Relaxed structures from a DFT study of Cl at the Σ3 (111)[1-10] symmetric tilt grain boundary in bcc Mo

They can include metastable forms and reference structures, such as a clean host or a free molecule. Learned potentials proposed many of the starting structures, and made any amorphous part.

A periodic cell (1 Cl and 120 Mo atoms), relaxed in r2SCAN with the first 20 atoms held:
121
Lattice="8.9117 0 0 4.4559 7.7178 0 0 0 27.8113" pbc="T T T"
Mo 3.343 1.931 0.007
Mo 7.799 1.931 0.007
Mo 5.571 5.79 0.007
Mo 10.027 5.79 0.007
Mo 1.059 0.777 1.217
Mo 5.514 0.777 1.217
Mo 3.287 4.636 1.217
Mo 7.742 4.636 1.217
Mo 5.517 3.34 1.918
Mo 9.973 3.34 1.918
Mo 7.745 7.199 1.918
Mo 12.201 7.199 1.918
Mo 5.622 3.091 25.906
Mo 10.078 3.091 25.906
Mo 7.85 6.95 25.906
Mo 12.306 6.95 25.906
Mo 1.17 0.511 26.603
Mo 5.626 0.511 26.603
Mo 3.398 4.37 26.603
Mo 7.854 4.37 26.603
Mo 3.287 2.058 2.843
Mo 7.744 2.058 2.843
Mo 5.515 5.917 2.844
Mo 9.971 5.916 2.843
Mo 1.064 0.76 3.776
Mo 5.521 0.761 3.773
Mo 3.292 4.619 3.774
Mo 7.748 4.618 3.775
Mo 5.519 3.337 4.652
Mo 9.975 3.335 4.653
Mo 7.746 7.194 4.652
Mo 12.203 7.195 4.652
Mo 3.29 2.044 5.553
Mo 7.748 2.043 5.554
Mo 5.519 5.901 5.551
Mo 9.976 5.901 5.553
Mo 1.067 0.752 6.468
Mo 5.521 0.753 6.463
Mo 3.294 4.612 6.47
Mo 7.75 4.613 6.468
Mo 5.521 3.329 7.37
Mo 9.978 3.323 7.375
Mo 7.747 7.179 7.367
Mo 12.211 7.177 7.368
Mo 3.297 2.035 8.281
Mo 7.758 2.036 8.279
Mo 5.526 5.892 8.284
Mo 9.982 5.889 8.281
Mo 5.532 0.745 9.139
Mo 1.071 0.736 9.191
Mo 3.294 4.598 9.191
Mo 7.75 4.601 9.192
Mo 5.527 3.312 10.064
Mo 9.986 3.304 10.075
Mo 7.76 7.168 10.062
Mo 12.215 7.162 10.063
Mo 3.287 2.023 10.991
Mo 7.774 2.03 10.988
Mo 5.512 5.864 11.002
Mo 9.979 5.86 10.992
Mo 5.596 0.774 11.78
Mo 1.069 0.722 11.931
Mo 3.299 4.577 11.934
Mo 7.76 4.568 11.934
Mo 7.644 7.08 12.616
Mo 5.552 3.325 12.683
Mo 9.989 3.291 12.681
Mo 12.263 7.14 12.661
Cl 4.967 0.316 13.912
Mo 7.777 1.919 13.915
Mo 3.26 2.038 13.889
Mo 10.076 5.687 13.932
Mo 5.537 5.773 13.913
Mo 10.051 3.144 15.143
Mo 12.325 6.996 15.142
Mo 5.614 3.184 15.165
Mo 7.715 6.937 15.203
Mo 1.137 0.571 15.889
Mo 3.368 4.42 15.89
Mo 7.825 4.419 15.89
Mo 5.685 0.586 16.046
Mo 3.361 1.847 16.83
Mo 7.854 1.852 16.837
Mo 5.589 5.695 16.82
Mo 10.059 5.687 16.832
Mo 10.061 3.129 17.748
Mo 5.607 3.13 17.76
Mo 7.841 6.988 17.761
Mo 12.298 6.981 17.76
Mo 1.156 0.543 18.631
Mo 3.379 4.404 18.632
Mo 7.835 4.409 18.632
Mo 5.617 0.55 18.685
Mo 3.384 1.834 19.541
Mo 7.846 1.834 19.545
Mo 5.614 5.69 19.539
Mo 10.07 5.688 19.541
Mo 10.069 3.11 20.448
Mo 5.613 3.117 20.453
Mo 7.838 6.968 20.456
Mo 12.303 6.966 20.453
Mo 1.162 0.533 21.354
Mo 5.617 0.533 21.359
Mo 3.389 4.393 21.352
Mo 7.846 4.394 21.354
Mo 3.39 1.813 22.268
Mo 7.848 1.812 22.268
Mo 5.618 5.671 22.271
Mo 10.075 5.67 22.269
Mo 5.622 3.096 23.17
Mo 10.077 3.095 23.169
Mo 7.848 6.953 23.171
Mo 12.306 6.954 23.172
Mo 1.164 0.526 24.047
Mo 5.621 0.526 24.05
Mo 3.393 4.385 24.048
Mo 7.848 4.385 24.047
Mo 3.396 1.799 24.98
Mo 7.853 1.8 24.98
Mo 5.625 5.657 24.979
Mo 10.08 5.657 24.98

A periodic cell (1 Cl and 120 Mo atoms), relaxed in r2SCAN with the first 20 atoms held:
121
Lattice="8.9117 0 0 4.4559 7.7178 0 0 0 27.8113" pbc="T T T"
Mo 3.343 1.931 0.007
Mo 7.799 1.931 0.007
Mo 5.571 5.79 0.007
Mo 10.027 5.79 0.007
Mo 1.059 0.777 1.217
Mo 5.514 0.777 1.217
Mo 3.287 4.636 1.217
Mo 7.742 4.636 1.217
Mo 5.517 3.34 1.918
Mo 9.973 3.34 1.918
Mo 7.745 7.199 1.918
Mo 12.201 7.199 1.918
Mo 5.622 3.091 25.906
Mo 10.078 3.091 25.906
Mo 7.85 6.95 25.906
Mo 12.306 6.95 25.906
Mo 1.17 0.511 26.603
Mo 5.626 0.511 26.603
Mo 3.398 4.37 26.603
Mo 7.854 4.37 26.603
Mo 3.288 2.058 2.843
Mo 7.742 2.058 2.842
Mo 5.515 5.916 2.843
Mo 9.971 5.917 2.843
Mo 1.065 0.761 3.773
Mo 5.52 0.76 3.776
Mo 3.292 4.618 3.776
Mo 7.748 4.619 3.774
Mo 5.519 3.335 4.653
Mo 9.975 3.336 4.652
Mo 7.748 7.195 4.652
Mo 12.201 7.194 4.652
Mo 3.292 2.043 5.554
Mo 7.746 2.044 5.554
Mo 5.52 5.9 5.553
Mo 9.975 5.901 5.551
Mo 1.066 0.753 6.463
Mo 5.523 0.752 6.469
Mo 3.294 4.612 6.469
Mo 7.75 4.612 6.471
Mo 5.522 3.322 7.375
Mo 9.977 3.328 7.37
Mo 7.755 7.177 7.369
Mo 12.203 7.178 7.367
Mo 3.302 2.036 8.279
Mo 7.753 2.034 8.281
Mo 5.526 5.889 8.281
Mo 9.982 5.892 8.284
Mo 1.077 0.745 9.139
Mo 5.527 0.736 9.191
Mo 3.294 4.601 9.192
Mo 7.75 4.597 9.191
Mo 5.53 3.303 10.075
Mo 9.983 3.311 10.064
Mo 7.759 7.162 10.063
Mo 12.216 7.167 10.062
Mo 3.318 2.029 10.988
Mo 7.742 2.022 10.991
Mo 5.523 5.86 10.992
Mo 9.968 5.864 11.003
Mo 1.14 0.774 11.78
Mo 5.524 0.721 11.931
Mo 3.304 4.567 11.934
Mo 7.755 4.576 11.934
Mo 12.101 7.079 12.616
Mo 5.534 3.289 12.682
Mo 10.008 3.324 12.683
Mo 7.806 7.139 12.661
Cl 0.512 0.315 13.912
Mo 3.321 1.919 13.915
Mo 7.719 2.036 13.888
Mo 5.62 5.683 13.932
Mo 9.993 5.772 13.914
Mo 5.595 3.144 15.143
Mo 7.87 6.995 15.141
Mo 10.071 3.184 15.165
Mo 12.171 6.937 15.202
Mo 5.594 0.57 15.889
Mo 3.37 4.419 15.89
Mo 7.825 4.419 15.89
Mo 1.23 0.587 16.046
Mo 7.817 1.846 16.83
Mo 3.398 1.851 16.837
Mo 5.603 5.687 16.832
Mo 10.045 5.695 16.821
Mo 5.606 3.129 17.748
Mo 10.064 3.13 17.76
Mo 7.843 6.981 17.76
Mo 12.297 6.988 17.761
Mo 5.612 0.543 18.632
Mo 3.38 4.409 18.632
Mo 7.835 4.404 18.632
Mo 1.162 0.55 18.685
Mo 3.391 1.834 19.545
Mo 7.841 1.834 19.541
Mo 5.615 5.688 19.541
Mo 10.071 5.69 19.539
Mo 5.613 3.11 20.448
Mo 10.069 3.117 20.454
Mo 7.847 6.966 20.453
Mo 12.294 6.968 20.456
Mo 1.161 0.533 21.359
Mo 5.618 0.533 21.354
Mo 3.39 4.394 21.354
Mo 7.845 4.393 21.352
Mo 3.392 1.812 22.268
Mo 7.846 1.813 22.268
Mo 5.62 5.669 22.269
Mo 10.074 5.671 22.272
Mo 5.621 3.095 23.169
Mo 10.078 3.095 23.17
Mo 7.85 6.954 23.172
Mo 12.304 6.953 23.171
Mo 1.165 0.526 24.05
Mo 5.62 0.526 24.047
Mo 3.392 4.385 24.047
Mo 7.848 4.384 24.048
Mo 3.397 1.799 24.98
Mo 7.852 1.799 24.98
Mo 5.625 5.657 24.98
Mo 10.081 5.657 24.979

A periodic cell (1 Cl and 120 Mo atoms), relaxed in r2SCAN with the first 20 atoms held:
121
Lattice="8.9117 0 0 4.4559 7.7178 0 0 0 27.8113" pbc="T T T"
Mo 3.343 1.931 0.007
Mo 7.799 1.931 0.007
Mo 5.571 5.79 0.007
Mo 10.027 5.79 0.007
Mo 1.059 0.777 1.217
Mo 5.514 0.777 1.217
Mo 3.287 4.636 1.217
Mo 7.742 4.636 1.217
Mo 5.517 3.34 1.918
Mo 9.973 3.34 1.918
Mo 7.745 7.199 1.918
Mo 12.201 7.199 1.918
Mo 5.622 3.091 25.906
Mo 10.078 3.091 25.906
Mo 7.85 6.95 25.906
Mo 12.306 6.95 25.906
Mo 1.17 0.511 26.603
Mo 5.626 0.511 26.603
Mo 3.398 4.37 26.603
Mo 7.854 4.37 26.603
Mo 3.288 2.057 2.843
Mo 7.743 2.056 2.842
Mo 5.516 5.914 2.842
Mo 9.971 5.915 2.843
Mo 1.065 0.757 3.772
Mo 5.521 0.757 3.775
Mo 3.293 4.616 3.775
Mo 7.749 4.616 3.775
Mo 5.52 3.331 4.652
Mo 9.975 3.333 4.651
Mo 7.748 7.189 4.652
Mo 12.203 7.189 4.651
Mo 3.294 2.037 5.553
Mo 7.748 2.037 5.553
Mo 5.521 5.896 5.552
Mo 9.977 5.897 5.55
Mo 1.067 0.747 6.464
Mo 5.523 0.745 6.47
Mo 3.294 4.604 6.468
Mo 7.752 4.604 6.468
Mo 5.525 3.315 7.374
Mo 9.982 3.32 7.367
Mo 7.759 7.172 7.368
Mo 12.203 7.171 7.369
Mo 3.302 2.023 8.281
Mo 7.752 2.023 8.281
Mo 5.526 5.875 8.277
Mo 9.983 5.881 8.284
Mo 1.072 0.725 9.137
Mo 5.528 0.732 9.19
Mo 3.296 4.589 9.191
Mo 7.761 4.589 9.19
Mo 5.532 3.296 10.076
Mo 9.987 3.29 10.064
Mo 7.763 7.15 10.062
Mo 12.209 7.15 10.062
Mo 3.316 2.018 10.992
Mo 7.749 2.017 10.991
Mo 5.531 5.844 10.984
Mo 9.989 5.877 11.004
Mo 1.072 0.631 11.777
Mo 5.535 0.716 11.924
Mo 3.312 4.572 11.933
Mo 7.763 4.572 11.932
Mo 9.996 3.39 12.633
Mo 5.539 3.282 12.68
Mo 7.798 7.101 12.662
Mo 12.191 7.101 12.67
Cl 1.115 1.328 13.93
Mo 3.465 1.936 13.919
Mo 7.679 1.936 13.898
Mo 5.569 5.812 13.902
Mo 10.024 5.823 13.913
Mo 5.599 3.154 15.141
Mo 7.853 6.983 15.143
Mo 10.056 3.312 15.223
Mo 12.26 6.981 15.151
Mo 5.605 0.587 15.888
Mo 3.387 4.448 15.893
Mo 7.817 4.448 15.891
Mo 1.155 0.496 16.043
Mo 3.39 1.869 16.832
Mo 7.823 1.87 16.83
Mo 5.608 5.697 16.834
Mo 10.062 5.743 16.826
Mo 5.608 3.14 17.75
Mo 10.065 3.135 17.766
Mo 7.841 6.999 17.759
Mo 12.289 6.999 17.759
Mo 5.612 0.565 18.632
Mo 3.381 4.42 18.633
Mo 7.841 4.42 18.632
Mo 1.155 0.551 18.684
Mo 3.387 1.842 19.543
Mo 7.839 1.842 19.543
Mo 5.614 5.696 19.545
Mo 10.069 5.701 19.54
Mo 5.615 3.123 20.449
Mo 10.07 3.127 20.458
Mo 7.849 6.978 20.453
Mo 12.293 6.978 20.454
Mo 1.161 0.542 21.36
Mo 5.617 0.541 21.353
Mo 3.389 4.4 21.355
Mo 7.845 4.401 21.355
Mo 3.393 1.818 22.269
Mo 7.846 1.818 22.269
Mo 5.619 5.678 22.269
Mo 10.075 5.679 22.272
Mo 5.621 3.1 23.171
Mo 10.077 3.102 23.171
Mo 7.849 6.958 23.172
Mo 12.304 6.958 23.171
Mo 5.62 0.531 24.048
Mo 3.392 4.389 24.048
Mo 7.848 4.389 24.047
Mo 1.164 0.53 24.05
Mo 3.397 1.801 24.98
Mo 7.852 1.802 24.979
Mo 5.624 5.66 24.98
Mo 10.081 5.661 24.98

A periodic cell (1 Cl and 120 Mo atoms), relaxed in r2SCAN with the first 20 atoms held:
121
Lattice="8.9117 0 0 4.4559 7.7178 0 0 0 27.8113" pbc="T T T"
Mo 3.343 1.931 0.007
Mo 7.799 1.931 0.007
Mo 5.571 5.79 0.007
Mo 10.027 5.79 0.007
Mo 1.059 0.777 1.217
Mo 5.514 0.777 1.217
Mo 3.287 4.636 1.217
Mo 7.742 4.636 1.217
Mo 5.517 3.34 1.918
Mo 9.973 3.34 1.918
Mo 7.745 7.199 1.918
Mo 12.201 7.199 1.918
Mo 5.622 3.091 25.906
Mo 10.078 3.091 25.906
Mo 7.85 6.95 25.906
Mo 12.306 6.95 25.906
Mo 1.17 0.511 26.603
Mo 5.626 0.511 26.603
Mo 3.398 4.37 26.603
Mo 7.854 4.37 26.603
Mo 3.29 2.057 2.843
Mo 7.744 2.057 2.842
Mo 5.517 5.915 2.843
Mo 9.973 5.916 2.843
Mo 1.068 0.759 3.773
Mo 5.524 0.759 3.775
Mo 3.296 4.617 3.775
Mo 7.753 4.618 3.775
Mo 5.524 3.334 4.654
Mo 9.979 3.335 4.652
Mo 7.753 7.192 4.652
Mo 12.207 7.193 4.652
Mo 3.3 2.042 5.554
Mo 7.754 2.041 5.554
Mo 5.526 5.898 5.553
Mo 9.983 5.899 5.551
Mo 5.529 0.75 6.468
Mo 1.075 0.75 6.463
Mo 3.302 4.609 6.47
Mo 7.758 4.609 6.468
Mo 5.536 3.319 7.375
Mo 9.991 3.326 7.37
Mo 7.766 7.175 7.365
Mo 12.213 7.174 7.369
Mo 3.308 2.031 8.281
Mo 7.76 2.032 8.278
Mo 5.535 5.885 8.281
Mo 9.992 5.888 8.283
Mo 1.076 0.741 9.139
Mo 5.539 0.732 9.192
Mo 3.316 4.592 9.192
Mo 7.771 4.596 9.192
Mo 5.542 3.3 10.074
Mo 10 3.306 10.065
Mo 7.766 7.163 10.058
Mo 12.224 7.157 10.065
Mo 3.333 2.017 10.993
Mo 7.755 2.024 10.989
Mo 5.551 5.856 10.993
Mo 10.022 5.858 11
Mo 1.025 0.766 11.78
Mo 5.562 0.72 11.933
Mo 3.327 4.571 11.938
Mo 7.779 4.559 11.933
Mo 7.909 7.067 12.602
Mo 5.549 3.287 12.681
Mo 9.989 3.318 12.681
Mo 12.194 7.136 12.669
Cl 1.712 0.315 13.895
Mo 7.819 1.921 13.922
Mo 3.417 2.033 13.906
Mo 5.523 5.684 13.928
Mo 10.057 5.772 13.913
Mo 5.6 3.147 15.142
Mo 12.234 6.998 15.149
Mo 10.036 3.194 15.164
Mo 7.923 6.949 15.19
Mo 5.602 0.573 15.891
Mo 3.375 4.427 15.896
Mo 7.828 4.428 15.891
Mo 1.066 0.6 16.046
Mo 3.39 1.853 16.832
Mo 7.81 1.858 16.838
Mo 5.603 5.693 16.832
Mo 10.069 5.703 16.819
Mo 5.603 3.134 17.748
Mo 10.058 3.137 17.761
Mo 7.825 6.994 17.759
Mo 12.28 6.988 17.761
Mo 5.604 0.548 18.632
Mo 3.38 4.41 18.633
Mo 7.836 4.415 18.632
Mo 1.144 0.555 18.686
Mo 3.38 1.839 19.542
Mo 7.829 1.84 19.545
Mo 5.606 5.692 19.541
Mo 10.062 5.695 19.539
Mo 5.611 3.115 20.448
Mo 10.068 3.122 20.454
Mo 7.843 6.972 20.454
Mo 12.29 6.97 20.454
Mo 1.157 0.537 21.359
Mo 5.611 0.537 21.354
Mo 3.385 4.396 21.352
Mo 7.84 4.397 21.354
Mo 3.389 1.815 22.269
Mo 7.843 1.815 22.269
Mo 5.616 5.673 22.27
Mo 10.072 5.673 22.271
Mo 5.618 3.097 23.17
Mo 10.074 3.098 23.171
Mo 7.847 6.956 23.172
Mo 12.301 6.956 23.171
Mo 5.619 0.528 24.047
Mo 3.39 4.387 24.048
Mo 7.846 4.386 24.047
Mo 1.162 0.528 24.05
Mo 3.396 1.8 24.98
Mo 7.851 1.8 24.98
Mo 5.624 5.658 24.98
Mo 10.079 5.659 24.979

A periodic cell (1 Cl and 120 Mo atoms), relaxed in r2SCAN with the first 20 atoms held:
121
Lattice="8.9117 0 0 4.4559 7.7178 0 0 0 27.8113" pbc="T T T"
Mo 3.343 1.931 0.007
Mo 7.799 1.931 0.007
Mo 5.571 5.79 0.007
Mo 10.027 5.79 0.007
Mo 1.059 0.777 1.217
Mo 5.514 0.777 1.217
Mo 3.287 4.636 1.217
Mo 7.742 4.636 1.217
Mo 5.517 3.34 1.918
Mo 9.973 3.34 1.918
Mo 7.745 7.199 1.918
Mo 12.201 7.199 1.918
Mo 5.622 3.091 25.906
Mo 10.078 3.091 25.906
Mo 7.85 6.95 25.906
Mo 12.306 6.95 25.906
Mo 1.17 0.511 26.603
Mo 5.626 0.511 26.603
Mo 3.398 4.37 26.603
Mo 7.854 4.37 26.603
Mo 3.287 2.056 2.842
Mo 7.744 2.056 2.842
Mo 5.515 5.915 2.843
Mo 9.972 5.914 2.842
Mo 1.065 0.757 3.775
Mo 5.521 0.757 3.772
Mo 3.293 4.616 3.775
Mo 7.749 4.616 3.775
Mo 5.52 3.332 4.651
Mo 9.975 3.331 4.652
Mo 7.747 7.189 4.651
Mo 12.204 7.189 4.652
Mo 3.292 2.037 5.553
Mo 7.75 2.037 5.553
Mo 5.521 5.897 5.55
Mo 9.977 5.896 5.552
Mo 1.067 0.745 6.47
Mo 5.523 0.746 6.464
Mo 3.296 4.604 6.468
Mo 7.75 4.604 6.468
Mo 5.526 3.32 7.368
Mo 9.981 3.315 7.374
Mo 7.748 7.171 7.369
Mo 12.215 7.171 7.368
Mo 3.296 2.023 8.281
Mo 7.758 2.023 8.281
Mo 5.527 5.881 8.284
Mo 9.982 5.875 8.278
Mo 5.528 0.724 9.137
Mo 1.072 0.732 9.191
Mo 3.305 4.589 9.191
Mo 7.752 4.588 9.191
Mo 5.531 3.29 10.064
Mo 9.988 3.295 10.076
Mo 7.753 7.15 10.062
Mo 12.219 7.15 10.061
Mo 3.293 2.016 10.991
Mo 7.772 2.018 10.992
Mo 9.987 5.844 10.984
Mo 5.533 5.877 11.004
Mo 5.528 0.63 11.777
Mo 1.079 0.715 11.924
Mo 3.307 4.571 11.931
Mo 7.768 4.572 11.932
Mo 5.539 3.39 12.634
Mo 9.995 3.282 12.68
Mo 7.734 7.101 12.671
Mo 12.254 7.099 12.662
Cl 5.571 1.328 13.93
Mo 3.221 1.938 13.897
Mo 7.918 1.935 13.918
Mo 5.567 5.823 13.912
Mo 10.025 5.812 13.902
Mo 10.054 3.154 15.141
Mo 12.307 6.983 15.143
Mo 5.599 3.311 15.224
Mo 7.804 6.982 15.151
Mo 1.148 0.588 15.888
Mo 3.361 4.448 15.891
Mo 7.843 4.448 15.892
Mo 5.611 0.497 16.043
Mo 3.367 1.871 16.83
Mo 7.846 1.87 16.832
Mo 5.606 5.743 16.825
Mo 10.063 5.697 16.834
Mo 10.063 3.14 17.749
Mo 5.609 3.135 17.765
Mo 7.833 6.999 17.759
Mo 12.297 6.999 17.759
Mo 1.155 0.565 18.632
Mo 3.385 4.42 18.631
Mo 7.837 4.42 18.632
Mo 5.611 0.552 18.684
Mo 3.383 1.842 19.543
Mo 7.843 1.842 19.543
Mo 5.613 5.701 19.54
Mo 10.069 5.696 19.545
Mo 10.071 3.124 20.448
Mo 5.614 3.127 20.458
Mo 7.837 6.978 20.453
Mo 12.304 6.978 20.453
Mo 1.161 0.541 21.352
Mo 5.617 0.542 21.36
Mo 3.389 4.401 21.355
Mo 7.844 4.4 21.355
Mo 3.389 1.818 22.269
Mo 7.848 1.818 22.268
Mo 5.619 5.679 22.272
Mo 10.075 5.678 22.268
Mo 5.621 3.102 23.171
Mo 10.077 3.1 23.17
Mo 7.848 6.958 23.171
Mo 12.305 6.958 23.172
Mo 1.165 0.531 24.048
Mo 3.392 4.389 24.047
Mo 7.848 4.389 24.048
Mo 5.62 0.53 24.05
Mo 3.396 1.802 24.979
Mo 7.853 1.801 24.98
Mo 5.625 5.66 24.979
Mo 10.08 5.66 24.98

A periodic cell (1 Cl and 119 Mo atoms), relaxed in r2SCAN with the first 20 atoms held:
120
Lattice="8.9117 0 0 4.4559 7.7178 0 0 0 27.8113" pbc="T T T"
Mo 3.343 1.931 0.007
Mo 7.799 1.931 0.007
Mo 5.571 5.79 0.007
Mo 10.027 5.79 0.007
Mo 1.059 0.777 1.217
Mo 5.514 0.777 1.217
Mo 3.287 4.636 1.217
Mo 7.742 4.636 1.217
Mo 5.517 3.34 1.918
Mo 9.973 3.34 1.918
Mo 7.745 7.199 1.918
Mo 12.201 7.199 1.918
Mo 5.622 3.091 25.906
Mo 10.078 3.091 25.906
Mo 7.85 6.95 25.906
Mo 12.306 6.95 25.906
Mo 1.17 0.511 26.603
Mo 5.626 0.511 26.603
Mo 3.398 4.37 26.603
Mo 7.854 4.37 26.603
Mo 3.284 2.063 2.862
Mo 7.742 2.062 2.861
Mo 5.513 5.924 2.863
Mo 9.969 5.923 2.863
Mo 1.061 0.771 3.795
Mo 5.517 0.77 3.793
Mo 3.289 4.629 3.795
Mo 7.745 4.628 3.795
Mo 5.514 3.348 4.681
Mo 9.97 3.348 4.689
Mo 7.742 7.209 4.689
Mo 12.198 7.209 4.689
Mo 3.29 2.062 5.597
Mo 7.737 2.063 5.596
Mo 5.513 5.914 5.593
Mo 9.97 5.919 5.594
Mo 1.058 0.775 6.516
Mo 5.514 0.774 6.52
Mo 3.287 4.63 6.513
Mo 7.741 4.631 6.514
Mo 5.514 3.348 7.442
Mo 9.969 3.347 7.423
Mo 7.742 7.204 7.421
Mo 12.198 7.205 7.422
Mo 3.289 2.065 8.348
Mo 7.74 2.064 8.348
Mo 5.514 5.917 8.335
Mo 9.97 5.917 8.344
Mo 1.059 0.78 9.252
Mo 5.514 0.781 9.26
Mo 3.285 4.629 9.259
Mo 7.74 4.627 9.262
Mo 9.971 3.34 10.133
Mo 7.759 7.198 10.125
Mo 12.188 7.198 10.128
Mo 5.516 3.318 10.17
Mo 5.515 6.003 11.026
Mo 3.283 2.022 11.085
Mo 7.75 2.02 11.081
Mo 9.966 5.935 11.053
Mo 1.068 0.752 11.999
Mo 3.279 4.585 12.034
Mo 7.743 4.576 12.047
Mo 5.52 0.808 12.072
Mo 9.969 3.336 12.683
Cl 5.496 3.913 12.657
Mo 7.772 7.179 12.682
Mo 12.175 7.182 12.688
Mo 10.023 5.756 13.91
Mo 7.886 1.844 13.961
Mo 3.278 1.857 13.957
Mo 5.573 5.883 13.988
Mo 5.629 3.049 14.838
Mo 10.089 3.083 15.117
Mo 7.839 6.945 15.116
Mo 12.314 6.936 15.12
Mo 5.621 0.525 15.759
Mo 3.405 4.363 15.81
Mo 7.839 4.363 15.782
Mo 1.167 0.53 15.875
Mo 3.434 1.812 16.738
Mo 7.821 1.812 16.738
Mo 5.626 5.615 16.737
Mo 10.079 5.654 16.756
Mo 5.627 3.07 17.641
Mo 10.076 3.095 17.693
Mo 7.856 6.944 17.686
Mo 12.301 6.948 17.69
Mo 1.171 0.509 18.57
Mo 5.626 0.51 18.576
Mo 3.403 4.365 18.57
Mo 7.849 4.365 18.57
Mo 3.401 1.799 19.472
Mo 7.85 1.799 19.474
Mo 5.625 5.651 19.473
Mo 10.081 5.657 19.479
Mo 5.625 3.084 20.389
Mo 10.082 3.081 20.397
Mo 7.85 6.941 20.399
Mo 12.312 6.941 20.399
Mo 1.17 0.509 21.309
Mo 5.625 0.51 21.305
Mo 3.399 4.366 21.308
Mo 7.851 4.367 21.306
Mo 3.401 1.794 22.228
Mo 7.852 1.794 22.227
Mo 5.626 5.649 22.228
Mo 10.082 5.65 22.227
Mo 5.627 3.08 23.136
Mo 10.082 3.08 23.135
Mo 7.856 6.938 23.133
Mo 12.309 6.939 23.133
Mo 1.168 0.515 24.025
Mo 5.625 0.515 24.029
Mo 3.396 4.375 24.028
Mo 7.852 4.375 24.029
Mo 3.399 1.792 24.961
Mo 7.855 1.793 24.961
Mo 5.627 5.652 24.96
Mo 10.082 5.651 24.96

A periodic cell (1 Cl and 119 Mo atoms), relaxed in r2SCAN with the first 20 atoms held:
120
Lattice="8.9117 0 0 4.4559 7.7178 0 0 0 27.8113" pbc="T T T"
Mo 3.343 1.931 0.007
Mo 7.799 1.931 0.007
Mo 5.571 5.79 0.007
Mo 10.027 5.79 0.007
Mo 1.059 0.777 1.217
Mo 5.514 0.777 1.217
Mo 3.287 4.636 1.217
Mo 7.742 4.636 1.217
Mo 5.517 3.34 1.918
Mo 9.973 3.34 1.918
Mo 7.745 7.199 1.918
Mo 12.201 7.199 1.918
Mo 5.622 3.091 25.906
Mo 10.078 3.091 25.906
Mo 7.85 6.95 25.906
Mo 12.306 6.95 25.906
Mo 1.17 0.511 26.603
Mo 5.626 0.511 26.603
Mo 3.398 4.37 26.603
Mo 7.854 4.37 26.603
Mo 3.284 2.064 2.862
Mo 7.74 2.064 2.863
Mo 5.512 5.924 2.862
Mo 9.968 5.923 2.863
Mo 1.06 0.771 3.797
Mo 5.516 0.771 3.795
Mo 3.287 4.63 3.793
Mo 7.744 4.63 3.794
Mo 5.512 3.351 4.688
Mo 9.968 3.352 4.69
Mo 7.739 7.209 4.688
Mo 12.195 7.208 4.69
Mo 3.285 2.063 5.594
Mo 7.738 2.063 5.594
Mo 5.511 5.919 5.595
Mo 9.966 5.921 5.595
Mo 1.056 0.777 6.514
Mo 5.511 0.778 6.515
Mo 3.283 4.633 6.518
Mo 7.737 4.633 6.516
Mo 5.511 3.347 7.433
Mo 9.965 3.347 7.423
Mo 7.737 7.21 7.426
Mo 12.196 7.212 7.424
Mo 7.733 2.067 8.35
Mo 5.511 5.92 8.347
Mo 9.965 5.923 8.344
Mo 3.285 2.066 8.351
Mo 3.282 4.636 9.248
Mo 1.053 0.78 9.253
Mo 5.509 0.783 9.253
Mo 7.73 4.634 9.253
Mo 9.966 3.349 10.138
Mo 7.743 7.195 10.131
Mo 12.195 7.196 10.131
Mo 5.5 3.356 10.181
Mo 3.314 2.088 11.084
Mo 7.703 2.086 11.087
Mo 5.507 5.89 11.085
Mo 9.962 5.921 11.066
Mo 1.067 0.763 11.951
Mo 5.507 0.785 12.007
Mo 7.725 4.624 12.049
Mo 3.293 4.622 12.061
Mo 9.965 3.332 12.705
Mo 7.741 7.219 12.706
Mo 12.188 7.214 12.702
Mo 5.481 3.375 12.979
Mo 7.885 1.883 13.837
Mo 3.264 1.909 13.87
Mo 9.998 5.799 13.911
Mo 5.545 5.91 13.865
Mo 10.084 3.116 15.137
Mo 7.853 6.935 15.138
Mo 12.291 6.925 15.131
Cl 6.106 2.764 15.157
Mo 3.441 4.35 15.747
Mo 1.169 0.527 15.82
Mo 5.594 0.513 15.79
Mo 7.812 4.386 15.771
Mo 3.374 1.809 16.734
Mo 5.602 5.675 16.743
Mo 7.935 1.75 16.796
Mo 10.099 5.634 16.767
Mo 5.611 3.092 17.648
Mo 10.094 3.099 17.697
Mo 7.856 6.94 17.688
Mo 12.309 6.933 17.693
Mo 1.184 0.505 18.569
Mo 5.629 0.506 18.564
Mo 3.409 4.361 18.563
Mo 7.854 4.364 18.56
Mo 3.407 1.795 19.474
Mo 7.855 1.797 19.485
Mo 5.631 5.65 19.473
Mo 10.084 5.656 19.477
Mo 5.632 3.078 20.38
Mo 10.084 3.081 20.4
Mo 7.858 6.938 20.398
Mo 12.314 6.94 20.4
Mo 1.175 0.507 21.305
Mo 5.628 0.509 21.308
Mo 3.402 4.366 21.301
Mo 7.855 4.367 21.306
Mo 3.406 1.795 22.224
Mo 7.854 1.794 22.228
Mo 5.63 5.645 22.225
Mo 10.086 5.65 22.227
Mo 5.628 3.08 23.14
Mo 10.085 3.079 23.133
Mo 7.857 6.938 23.131
Mo 12.313 6.937 23.132
Mo 1.171 0.514 24.027
Mo 5.625 0.514 24.028
Mo 3.399 4.373 24.029
Mo 7.854 4.374 24.028
Mo 3.399 1.791 24.961
Mo 7.856 1.791 24.96
Mo 5.627 5.652 24.959
Mo 10.084 5.651 24.959
